Relaxed crystal structures

InRuO4 (P21/c), relaxed in r2SCAN+rVV10:
{"group": "P2_1/c", "cell": {"a": 5.655, "b": 4.73, "c": 5.561, "beta": 110.34}, "sites": [["In", "2a", 0, 0, 0], ["Ru", "2d", 0.5, 0, 0.5], ["O", "4e", 0.1712, 0.1646, 0.3777], ["O", "4e", 0.3705, 0.7117, 0.6786]]}

In2Cr3O8 (C2/m), relaxed in r2SCAN+rVV10:
{"group": "C2/m", "cell": {"a": 10.568, "b": 5.869, "c": 4.917, "beta": 110.01}, "sites": [["In", "4i", 0.2768, 0, 0.8374], ["Cr", "2a", 0, 0, 0], ["Cr", "4h", 0, 0.2578, 0.5], ["O", "4i", 0.1053, 0, 0.4171], ["O", "4i", 0.3981, 0, 0.574], ["O", "8j", 0.116, 0.2246, 0.9013]]}

InCrO3 (R3c), relaxed in r2SCAN:
{"group": "R3c", "cell": {"a": 5.258, "c": 13.742}, "sites": [["In", "6a", 0, 0, 0.288], ["Cr", "6a", 0, 0, 0.0021], ["O", "18b", 0.0569, 0.3504, 0.0745]]}
